Relaxed structures from a DFT study of the aqueous cleavage of the Si-N bond of Si(NH2)3-NH2 (a cluster model of silicon nitride) by two HF; 3 further explicit waters, its parts already together

They can include metastable forms and fragments. Learned potentials proposed many of the starting structures.

The reactants' complex (2 F, 16 H, 4 N, 3 O and 1 Si atoms, singlet), relaxed in B3LYP-D4 in a continuum of water:
26
pbc="F F F"
N 2.266 1.074 -0.584
Si 0.598 1.107 -0.2
N 0.439 0.972 1.468
N -0.498 2.305 -0.744
N -0.006 -0.374 -1.105
F -0.923 -2.788 1.441
F 0.946 -2.668 0.11
O 3.243 -1.362 0.759
O -3.062 1.504 0.445
O -2.552 -1.221 -0.044
H 2.854 1.801 -0.175
H 2.54 0.929 -1.557
H 1.107 0.465 2.043
H -0.435 1.16 1.952
H -0.699 2.365 -1.743
H -1.013 -0.562 -0.911
H 0.103 -0.312 -2.126
H 0.485 -1.241 -0.789
H -3.169 -1.773 -0.547
H -0.031 -2.746 0.833
H 3.016 -0.513 0.319
H 2.451 -1.916 0.589
H -2.237 1.847 0.036
H -2.976 0.533 0.342
H -2.069 -1.837 0.555
H -0.38 3.248 -0.37

The products' complex (2 F, 16 H, 4 N, 3 O and 1 Si atoms, singlet), relaxed in B3LYP-D4 in a continuum of water:
26
pbc="F F F"
N 2.622 -1.909 0.962
Si 1.665 -0.763 0.108
N 0.05 -1.471 1.012
N 1.27 0.844 0.683
N -1.517 0.077 -1.943
F -2.455 -0.361 0.459
F 3.036 -0.166 -0.746
O 0.915 -1.241 -1.341
O -0.44 2.525 -0.847
O -2.608 2.171 0.91
H 2.287 -2.512 1.706
H -0.653 -0.502 -1.93
H -0.087 -2.458 0.776
H -0.849 -0.994 0.782
H 2.063 1.48 0.75
H 0.718 0.925 1.537
H -2.074 -0.101 -2.782
H -2.045 -0.144 -1.049
H 0.202 1.924 -0.381
H -1.207 2.544 -0.231
H 0.139 -1.434 2.032
H -2.37 2.342 1.833
H -1.224 1.07 -1.884
H 1.49 -1.112 -2.109
H 3.635 -1.908 0.892
H -2.566 1.175 0.804

An intermediate (2 F, 16 H, 4 N, 3 O and 1 Si atoms, singlet), relaxed in B3LYP-D4 in a continuum of water:
26
pbc="F F F"
N -3.061 0.07 0.983
Si -1.357 0.025 1.05
N -0.494 1.258 -0.069
N -0.275 -1.037 1.881
N -1.339 -1.2 -0.5
F 1.981 0.664 -0.987
F -1.29 1.173 2.303
O 1.319 -1.793 -1.53
O 2.473 -0.115 1.521
O 2.571 2.707 -2.511
H -3.641 -0.51 0.386
H -3.603 0.603 1.657
H -0.376 2.157 0.409
H -1.043 1.456 -0.915
H -0.236 -0.949 2.895
H -1.805 -2.084 -0.268
H -1.842 -0.825 -1.311
H -0.387 -1.453 -0.835
H 2.351 1.914 -1.954
H 0.464 0.975 -0.406
H 1.816 -2.356 -0.919
H 1.645 -0.87 -1.352
H 2.412 0.214 0.594
H 1.561 -0.449 1.685
H 2.353 2.442 -3.417
H -0.198 -2.016 1.612

An intermediate (2 F, 16 H, 4 N, 3 O and 1 Si atoms, singlet), relaxed in B3LYP-D4 in a continuum of water:
26
pbc="F F F"
N -0.207 -1.508 0.195
Si 1.212 -0.518 0.248
N 1.018 1.236 0.066
N 2.786 -1.144 0.589
N 0.905 -0.285 2.22
F 1.452 -0.706 -1.471
F -1.862 0.861 2.52
O -0.597 -0.181 -3.18
O -1.603 1.8 0.352
O -2.786 0.321 -1.599
H -0.622 -1.738 -0.703
H -0.913 -1.496 0.925
H 1.419 1.814 0.806
H -0.611 1.617 0.178
H 3.315 -1.605 -0.146
H -0.7 -0.954 -3.756
H 0.938 -1.182 2.715
H 1.609 0.314 2.663
H 3.063 -1.479 1.507
H 1.361 1.599 -0.823
H -0.015 0.13 2.427
H 0.162 -0.398 -2.596
H -1.792 1.276 1.546
H -2.088 1.278 -0.34
H -3.416 0.824 -2.136
H -2.028 0.123 -2.206
